Relaxed surfaces of Ba3La2V5O15 (P4/mmm)

Miller indices refer to the conventional cell with roughly a = 3.9 Å, c = 19.4 Å. A slab's termination, or an adsorbate's site, needn't be the most stable one. Unless it was free, the lattice is the bulk crystal's, which may come from another functional.

A (001) slab (6 Ba, 4 La, 30 O and 10 V atoms), relaxed in r2SCAN with the first 20 atoms held:
50
Lattice="3.9387 0 0 0 7.9641 0 0 0 33.1578" pbc="T T F"
O 1.969 0 13.494
O 0 1.991 13.492
O 1.969 3.982 13.494
O 0 5.973 13.492
V 1.969 1.991 13.654
V 1.969 5.973 13.654
O 1.969 1.991 15.488
O 1.969 5.973 15.488
Ba 0 0 15.6
Ba 0 3.982 15.6
O 1.969 0 17.54
O 0 1.991 17.54
V 1.969 1.991 17.54
O 1.969 3.982 17.54
O 0 5.973 17.54
V 1.969 5.973 17.54
Ba 0 0 19.48
Ba 0 3.982 19.48
O 1.969 1.991 19.593
O 1.969 5.973 19.593
O 1.969 1.991 7.931
O 1.969 5.973 7.931
Ba 0 0 8.001
Ba 0 3.982 8.001
V 1.969 1.991 9.807
V 1.969 5.973 9.807
O 1.969 0 9.922
O 0 1.991 9.903
O 1.969 3.982 9.922
O 0 5.973 9.903
O 1.969 1.991 11.724
O 1.969 5.973 11.724
La 0 0 11.788
La 0 3.982 11.788
V 1.969 1.991 21.425
V 1.969 5.973 21.425
O 1.969 0 21.561
O 0 1.991 21.575
O 1.969 3.982 21.561
O 0 5.973 21.575
O 1.969 1.991 23.31
O 1.969 5.973 23.31
La 0 0 23.419
La 0 3.982 23.419
O 1.969 0 25.073
O 1.969 3.982 25.073
O 0 1.991 25.161
V 1.969 1.991 25.151
O 0 5.973 25.161
V 1.969 5.973 25.151

A (001) slab (6 Ba, 4 La, 30 O and 10 V atoms, net moment 0.7 μB), relaxed in r2SCAN with the first 22 atoms held:
50
Lattice="3.9387 0 0 0 7.9641 0 0 0 33.2463" pbc="T T F"
Ba 0 0 13.654
O 1.969 1.991 13.654
Ba 0 3.982 13.654
O 1.969 5.973 13.654
V 1.969 1.991 15.576
V 1.969 5.973 15.576
O 1.969 0 15.713
O 0 1.991 15.676
O 1.969 3.982 15.713
O 0 5.973 15.676
La 0 0 17.511
O 1.969 1.991 17.495
La 0 3.982 17.511
O 1.969 5.973 17.495
O 1.969 0 19.247
O 0 1.991 19.245
O 1.969 3.982 19.247
O 0 5.973 19.245
V 1.969 1.991 19.407
V 1.969 5.973 19.407
O 1.969 1.991 21.241
O 1.969 5.973 21.241
O 0 1.991 8.01
V 1.969 1.991 8.019
O 0 5.973 8.007
V 1.969 5.973 8.015
O 1.969 0 8.103
O 1.969 3.982 8.103
La 0 3.984 9.733
La 0 7.963 9.733
O 1.969 1.991 9.866
O 1.969 5.973 9.863
O 1.969 0 11.639
O 0 1.991 11.643
O 1.969 3.982 11.639
O 0 5.973 11.643
V 1.969 1.991 11.756
V 1.969 5.973 11.757
Ba 0 0.023 21.355
Ba 0 3.959 21.355
O 1.969 0.059 23.321
O 1.969 3.924 23.321
O 0 5.973 23.28
V 1.969 5.973 23.316
O 0 1.991 23.383
V 1.969 1.991 23.463
Ba 0 4.03 25.203
O 1.969 5.973 25.249
Ba 0 7.916 25.203
O 1.969 1.991 25.281

A (100) slab (12 Ba, 8 La, 60 O and 20 V atoms, net moment 1.7 μB), relaxed in r2SCAN with the first 50 atoms held:
100
Lattice="3.9387 0 0 0 19.2804 0 0 0 29.7372" pbc="T T F"
Ba 0 0 11.882
O 1.969 2.059 11.882
La 0 3.857 11.882
O 1.969 5.594 11.882
Ba 0 7.7 11.882
O 1.969 9.64 11.882
Ba 0 11.58 11.882
O 1.969 13.686 11.882
La 0 15.423 11.882
O 1.969 17.221 11.882
O 1.969 0 13.873
V 1.969 1.923 13.873
O 0 2.023 13.873
O 1.969 3.842 13.873
O 0 5.592 13.873
V 1.969 5.754 13.873
O 1.969 7.588 13.873
O 0 9.64 13.873
V 1.969 9.64 13.873
O 1.969 11.693 13.873
V 1.969 13.527 13.873
O 0 13.688 13.873
O 1.969 15.439 13.873
O 0 17.258 13.873
V 1.969 17.358 13.873
Ba 0 0 15.864
O 1.969 2.059 15.864
La 0 3.857 15.864
O 1.969 5.594 15.864
Ba 0 7.7 15.864
O 1.969 9.64 15.864
Ba 0 11.58 15.864
O 1.969 13.686 15.864
La 0 15.423 15.864
O 1.969 17.221 15.864
O 1.969 0 17.855
V 1.969 1.923 17.855
O 0 2.023 17.855
O 1.969 3.842 17.855
O 0 5.592 17.855
V 1.969 5.754 17.855
O 1.969 7.588 17.855
O 0 9.64 17.855
V 1.969 9.64 17.855
O 1.969 11.693 17.855
V 1.969 13.527 17.855
O 0 13.688 17.855
O 1.969 15.439 17.855
O 0 17.258 17.855
V 1.969 17.358 17.855
O 1.969 2.132 7.827
O 1.969 9.64 7.813
O 1.969 17.148 7.827
Ba 0 0 7.903
O 1.969 5.493 7.861
Ba 0 7.733 7.906
Ba 0 11.547 7.906
O 1.969 13.787 7.861
La 0 3.842 8.169
La 0 15.438 8.169
O 1.969 0 9.797
O 0 2.012 9.838
O 0 5.621 9.844
V 1.969 5.769 9.849
O 1.969 7.626 9.805
O 0 9.64 9.821
V 1.969 9.64 9.837
O 1.969 11.655 9.805
V 1.969 13.511 9.849
O 0 13.659 9.844
O 0 17.268 9.838
V 1.969 1.909 9.86
O 1.969 3.836 9.925
O 1.969 15.444 9.925
V 1.969 17.371 9.86
O 1.969 5.643 19.84
O 1.969 13.638 19.84
Ba 0 0 19.882
O 1.969 2.034 19.854
Ba 0 7.728 19.907
O 1.969 9.64 19.893
Ba 0 11.552 19.907
O 1.969 17.246 19.854
La 0 3.83 20.004
La 0 15.45 20.004
V 1.969 1.895 21.737
O 0 5.644 21.684
V 1.969 5.77 21.679
V 1.969 13.511 21.679
O 0 13.636 21.684
V 1.969 17.385 21.737
O 1.969 0 21.819
O 0 1.977 21.767
O 1.969 3.853 21.779
V 1.969 9.64 21.81
O 1.969 15.428 21.779
O 0 17.304 21.767
O 1.969 7.544 21.863
O 0 9.64 21.917
O 1.969 11.736 21.863

A (101) slab (18 Ba, 12 La, 90 O and 30 V atoms), relaxed in r2SCAN with the first 60 atoms held:
150
Lattice="7.9641 0 0 0 19.6786 0 0 0 28.4963" pbc="T T F"
O 1.991 0.405 12.164
O 5.973 0.405 12.164
O 1.991 10.274 12.17
O 5.973 10.274 12.17
La 0 2.203 12.531
La 3.982 2.203 12.531
V 1.991 12.071 12.537
V 5.973 12.071 12.537
O 0 12.227 12.569
O 3.982 12.227 12.569
O 1.991 3.902 12.878
O 5.973 3.902 12.878
O 1.991 13.944 12.92
O 5.973 13.944 12.92
Ba 0 5.968 13.3
Ba 3.982 5.968 13.3
O 0 15.69 13.276
O 3.982 15.69 13.276
V 1.991 15.824 13.304
V 5.973 15.824 13.304
O 1.991 7.868 13.689
O 5.973 7.868 13.689
O 1.991 17.708 13.689
O 5.973 17.708 13.689
O 0 0.047 14.101
O 3.982 0.047 14.101
Ba 0 9.769 14.077
Ba 3.982 9.769 14.077
V 1.991 19.591 14.073
V 5.973 19.591 14.073
O 1.991 1.793 14.457
O 5.973 1.793 14.457
O 1.991 11.835 14.499
O 5.973 11.835 14.499
O 0 3.51 14.808
O 3.982 3.51 14.808
V 1.991 3.666 14.84
V 5.973 3.666 14.84
La 0 13.534 14.846
La 3.982 13.534 14.846
O 1.991 5.463 15.207
O 5.973 5.463 15.207
O 1.991 15.332 15.213
O 5.973 15.332 15.213
O 0 7.474 15.618
V 1.991 7.474 15.618
O 3.982 7.474 15.618
V 5.973 7.474 15.618
Ba 0 17.314 15.618
Ba 3.982 17.314 15.618
O 1.991 9.485 16.029
O 5.973 9.485 16.029
O 1.991 19.295 16.023
O 5.973 19.295 16.023
La 0 1.414 16.39
La 3.982 1.414 16.39
V 1.991 11.282 16.396
V 5.973 11.282 16.396
O 0 11.439 16.428
O 3.982 11.439 16.428
O 0.003 8.98 7.792
O 3.979 8.98 7.792
V 1.991 9.407 7.972
V 5.973 9.406 7.97
O 1.991 11.157 8.181
O 5.973 11.158 8.18
O 0 12.966 8.84
V 1.991 13.017 8.774
O 3.982 12.966 8.84
V 5.973 13.017 8.774
O 1.991 14.786 8.993
O 5.973 14.786 8.993
Ba 0 6.818 9.479
Ba 3.982 6.818 9.479
O 0 16.48 9.603
O 3.982 16.48 9.603
V 1.991 16.648 9.595
V 5.973 16.648 9.595
O 1.991 8.631 9.724
O 5.973 8.63 9.723
O 1.991 18.425 9.829
O 5.973 18.425 9.829
Ba 0 10.658 10.2
Ba 3.982 10.658 10.2
O 0 0.748 10.301
V 1.991 0.655 10.329
O 3.982 0.748 10.301
V 5.973 0.655 10.329
O 1.991 2.6 10.57
O 5.973 2.6 10.57
O 1.991 12.639 10.616
O 5.973 12.639 10.616
La 0 14.373 10.915
La 3.982 14.373 10.915
V 1.991 4.293 11.086
V 5.973 4.293 11.086
O 0 4.356 11.05
O 3.982 4.356 11.05
O 1.991 6.19 11.068
O 5.973 6.19 11.068
O 1.991 16.089 11.379
O 5.973 16.089 11.379
O 0 8.238 11.702
O 3.982 8.238 11.702
V 1.991 8.296 11.717
V 5.973 8.296 11.717
Ba 0 18.115 11.73
Ba 3.982 18.115 11.73
O 1.991 13.162 16.712
O 5.973 13.162 16.712
O 1.991 3.119 16.767
O 5.973 3.119 16.767
O 0 14.899 17.169
O 3.982 14.899 17.169
V 1.991 15.031 17.171
V 5.973 15.031 17.171
Ba 0 5.172 17.313
Ba 3.982 5.172 17.313
O 1.991 7.239 17.431
O 5.973 7.239 17.431
O 1.991 16.902 17.623
O 5.973 16.902 17.623
Ba 0 8.987 17.883
Ba 3.982 8.987 17.883
V 1.991 18.798 18.001
V 5.973 18.798 18.001
O 0 18.851 18.019
O 3.982 18.851 18.019
O 1.991 0.908 18.197
O 5.973 0.908 18.197
O 1.991 11.136 18.388
O 5.973 11.136 18.387
La 0 12.827 18.442
La 3.982 12.827 18.442
O 0 2.606 18.663
O 3.982 2.606 18.663
V 1.991 2.914 18.865
V 5.973 2.914 18.865
O 1.991 4.548 19.115
O 5.973 4.548 19.115
O 1.991 14.404 19.069
O 5.973 14.404 19.069
Ba 0 16.545 19.474
Ba 3.982 16.545 19.474
O 1.991 18.464 19.924
O 5.973 18.464 19.924
La 0 0.698 20.053
La 3.982 0.698 20.053
O 1.991 1.95 20.496
O 5.973 1.95 20.496

A (102) slab (12 Ba, 8 La, 60 O and 20 V atoms, net moment 0.1 μB), relaxed in r2SCAN with the first 45 atoms held:
100
Lattice="3.9387 0 0 0 20.8605 0 0 0 31.1126" pbc="T T F"
La 0 8.126 12.243
O 0 1.931 12.648
V 1.969 2.024 12.61
O 1.969 12.334 12.66
O 1.969 6.464 12.93
Ba 0 16.784 12.975
O 1.969 0.25 13.343
O 0 10.489 13.421
V 1.969 10.639 13.36
Ba 0 4.561 13.716
O 1.969 14.991 13.716
O 0 19.493 14.011
O 1.969 8.872 14.09
V 1.969 19.343 14.072
O 1.969 2.657 14.502
Ba 0 13.198 14.457
V 1.969 7.098 14.822
O 0 7.19 14.784
O 1.969 17.648 14.773
La 0 0.996 15.189
O 1.969 11.251 15.261
O 1.969 5.321 15.556
O 0 15.751 15.556
V 1.969 15.751 15.556
La 0 9.646 15.924
O 1.969 20.251 15.852
O 0 3.451 16.329
V 1.969 3.544 16.29
O 1.969 13.854 16.34
O 1.969 7.984 16.61
Ba 0 18.304 16.656
O 1.969 1.77 17.023
V 1.969 12.159 17.04
O 0 12.01 17.102
Ba 0 6.081 17.397
O 1.969 16.511 17.397
O 0 0.153 17.691
V 1.969 0.003 17.753
O 1.969 10.392 17.77
Ba 0 14.718 18.137
O 1.969 4.178 18.183
V 1.969 8.618 18.503
O 0 8.711 18.465
O 1.969 19.169 18.453
La 0 2.516 18.869
O 0 12.847 8.002
O 1.969 7.985 8.1
V 1.969 12.5 8.281
O 0 0.662 8.812
La 0 6.755 8.81
O 1.969 10.83 8.879
V 1.969 0.329 9.011
O 1.969 5.021 9.243
Ba 0 15.229 9.381
O 1.969 19.504 9.539
V 1.969 9.099 9.551
O 0 8.938 9.769
O 1.969 13.535 9.865
Ba 0 3.141 10.003
O 0 17.912 10.424
V 1.969 17.944 10.519
O 1.969 7.385 10.559
O 1.969 1.144 10.732
Ba 0 11.596 10.773
O 1.969 16.102 10.938
V 1.969 5.589 11.134
O 0 5.687 11.09
O 1.969 9.8 11.545
La 0 20.4 11.571
O 1.969 3.822 11.81
O 0 14.219 11.812
V 1.969 14.204 11.88
O 1.969 18.764 12.161
O 1.969 12.713 18.99
O 0 17.247 19.241
V 1.969 17.363 19.225
O 1.969 6.847 19.331
O 1.969 0.882 19.546
La 0 11.079 19.517
V 1.969 5.112 20.03
O 0 5.018 20.053
O 1.969 15.314 20.242
O 1.969 9.621 20.288
O 1.969 3.316 20.534
Ba 0 19.873 20.511
V 1.969 13.489 20.638
O 0 13.597 20.631
O 1.969 17.893 21.013
O 0 1.739 21.338
Ba 0 7.618 21.422
V 1.969 1.519 21.577
Ba 0 16.248 21.654
O 0 10.367 21.807
O 1.969 12.217 21.823
O 1.969 5.611 21.882
V 1.969 10.26 22.031
O 1.969 20.823 22.135
La 0 3.91 22.325
O 1.969 2.691 23.001
O 1.969 8.91 22.988
